Relaxed structures: AgIn with Ni on 4 of 10 Ag sites and Zn on 4 of 10 In sites

The cell and atoms relaxed within their starting symmetry. The learned potential PET-MAD chose the sites of any additives.

The crystal (Ag6In6Ni4Zn4), relaxed in r2SCAN:
20
Lattice="6.7427 0.0617 -0.0024 -2.6403 6.6834 -0.4663 -1.3595 -1.1497 7.3812" pbc="T T T"
Ag 4.143 6.424 -0.401
In 0.979 2.527 -0.01
Zn 3.563 3.955 0.366
Ni 2.606 0.54 0.748
Zn -0.739 4.898 0.916
Ni -1.294 2.376 1.286
Zn 4.802 0.008 1.809
Ni 1.508 4.396 1.777
Zn 0.538 0.904 2.333
Ni -2.741 5.168 2.487
In 3.163 2.439 2.601
In -0.63 3.539 3.442
Ag 2.644 -0.216 3.475
Ag -1.323 0.845 4.291
In 2.043 4.773 4.268
Ag 1.362 1.972 4.968
In -1.939 5.756 5.038
Ag 4.094 2.971 5.709
In 3.255 0.314 6.472
Ag 0.063 4.055 6.478
